Relaxed crystal structures

TaV2C2 (I4/mmm), relaxed in r2SCAN:
{"group": "I4/mmm", "cell": {"a": 2.912, "c": 12.895}, "sites": [["Ta", "2a", 0, 0, 0], ["V", "4e", 0, 0, 0.3242], ["C", "4e", 0, 0, 0.169]]}

TaV2C2 (R-3m), relaxed in r2SCAN:
{"group": "R-3m", "cell": {"a": 2.987, "c": 42.59}, "sites": [["Ta", "6c", 0, 0, 0.1968], ["V", "6c", 0, 0, 0.3051], ["V", "6c", 0, 0, 0.0812], ["C", "3a", 0, 0, 0], ["C", "3b", 0, 0, 0.5], ["C", "6c", 0, 0, 0.3901]]}

TaV2C2 (Fddd), relaxed in r2SCAN:
{"group": "Fddd", "origin": 2, "cell": {"a": 8.668, "b": 5.873, "c": 17.665}, "sites": [["Ta", "16f", 0.125, 0.3813, 0.125], ["V", "32h", 0.1115, 0.3819, 0.4547], ["C", "16g", 0.125, 0.125, 0.039], ["C", "16g", 0.125, 0.125, 0.3758]]}

V3C2 (Fddd), relaxed in r2SCAN:
{"group": "Fddd", "origin": 2, "cell": {"a": 8.224, "b": 5.742, "c": 17.4}, "sites": [["V", "16f", 0.125, 0.3694, 0.125], ["V", "32h", 0.1169, 0.3797, 0.4552], ["C", "16g", 0.125, 0.125, 0.0421], ["C", "16g", 0.125, 0.125, 0.3751]]}

TaV2C2 (C2/m), relaxed in r2SCAN:
{"group": "C2/m", "cell": {"a": 5.168, "b": 8.993, "c": 9.768, "beta": 100.9}, "sites": [["Ta", "8j", 0.1372, 0.336, 0.3812], ["V", "4i", 0.1242, 0, 0.3562], ["V", "4i", 0.6817, 0, 0.1268], ["V", "8j", 0.7265, 0.3185, 0.1285], ["C", "4i", 0.4131, 0, 0.2465], ["C", "8j", 0.4248, 0.3352, 0.2472], ["C", "4g", 0, 0.3336, 0]]}

TaV2C2 (C2), relaxed in r2SCAN:
{"group": "C2", "cell": {"a": 5.18, "b": 8.994, "c": 9.728, "beta": 100.66}, "sites": [["Ta", "4c", 0.1293, 0, 0.3719], ["Ta", "4c", 0.1352, 0.6702, 0.3816], ["V", "4c", 0.1261, 0.3353, 0.3699], ["V", "4c", 0.6835, 0.002, 0.1276], ["V", "4c", 0.7249, 0.3213, 0.127], ["V", "4c", 0.724, 0.682, 0.1283], ["C", "4c", 0.4214, 1.0004, 0.2479], ["C", "4c", 0.4133, 0.3351, 0.2478], ["C", "4c", 0.4225, 0.6698, 0.2474], ["C", "2a", 0, 0.3352, 0], ["C", "2a", 0, 0.6685, 0]]}

TaV2C2 (C2/m), relaxed in r2SCAN:
{"group": "C2/m", "cell": {"a": 19.181, "b": 9.021, "c": 5.145, "beta": 94.25}, "sites": [["Ta", "4i", 0.4392, 0, 0.2959], ["Ta", "8j", 0.4441, 0.3326, 0.294], ["Ta", "4i", 0.3118, 0.5, 0.1099], ["V", "4i", 0.4306, 0.5, 0.7952], ["V", "8j", 0.4359, 0.8341, 0.7983], ["V", "4i", 0.3164, 0, 0.6222], ["V", "8j", 0.3155, 0.3176, 0.5861], ["V", "8j", 0.3157, 0.8221, 0.086], ["C", "4i", 0.3766, 0, 0.9435], ["C", "8j", 0.3775, 0.33, 0.9393], ["C", "4i", 0.3767, 0.5, 0.4543], ["C", "8j", 0.3764, 0.8342, 0.4519], ["C", "8j", 0.2485, 0.3292, 0.2546]]}

TaV2C2 (C2/m), relaxed in r2SCAN:
{"group": "C2/m", "cell": {"a": 9.766, "b": 2.997, "c": 8.403, "beta": 115.02}, "sites": [["Ta", "4i", 0.3326, 0, 0.9134], ["V", "4i", 0.0142, 0, 0.2624], ["V", "4i", 0.3396, 0, 0.4298], ["C", "2a", 0, 0, 0], ["C", "2c", 0, 0, 0.5], ["C", "4i", 0.3337, 0, 0.6625]]}

TaV2C2 (P21/m), relaxed in r2SCAN:
{"group": "P2_1/m", "cell": {"a": 5.1, "b": 3.012, "c": 7.267, "beta": 87.39}, "sites": [["Ta", "2e", 0.2434, 0.75, 0.0174], ["V", "2e", 0.1048, 0.25, 0.3549], ["V", "2e", 0.5762, 0.75, 0.3404], ["C", "2e", 0.4317, 0.25, 0.1761], ["C", "2e", 0.7525, 0.25, 0.4961]]}

TaV2C2 (C2/m), relaxed in r2SCAN:
{"group": "C2/m", "cell": {"a": 12.309, "b": 3.02, "c": 9.439, "beta": 106.54}, "sites": [["Ta", "2a", 0, 0, 0], ["Ta", "4i", 0.3431, 0, 0.4457], ["V", "4i", 0.0095, 0, 0.7014], ["V", "4i", 0.3133, 0, 0.1195], ["V", "4i", 0.342, 0, 0.7602], ["C", "4i", 0.1613, 0, 0.386], ["C", "4i", 0.1759, 0, 0.732], ["C", "4i", 0.4834, 0, 0.1584]]}

V3C2 (C2/m), relaxed in r2SCAN:
{"group": "C2/m", "cell": {"a": 12.437, "b": 2.927, "c": 8.773, "beta": 104.74}, "sites": [["V", "2a", 0, 0, 0], ["V", "4i", 0.3281, 0, 0.4391], ["V", "4i", 0.0059, 0, 0.687], ["V", "4i", 0.3223, 0, 0.1171], ["V", "4i", 0.3396, 0, 0.7658], ["C", "4i", 0.1621, 0, 0.3901], ["C", "4i", 0.1727, 0, 0.727], ["C", "4i", 0.4897, 0, 0.1602]]}
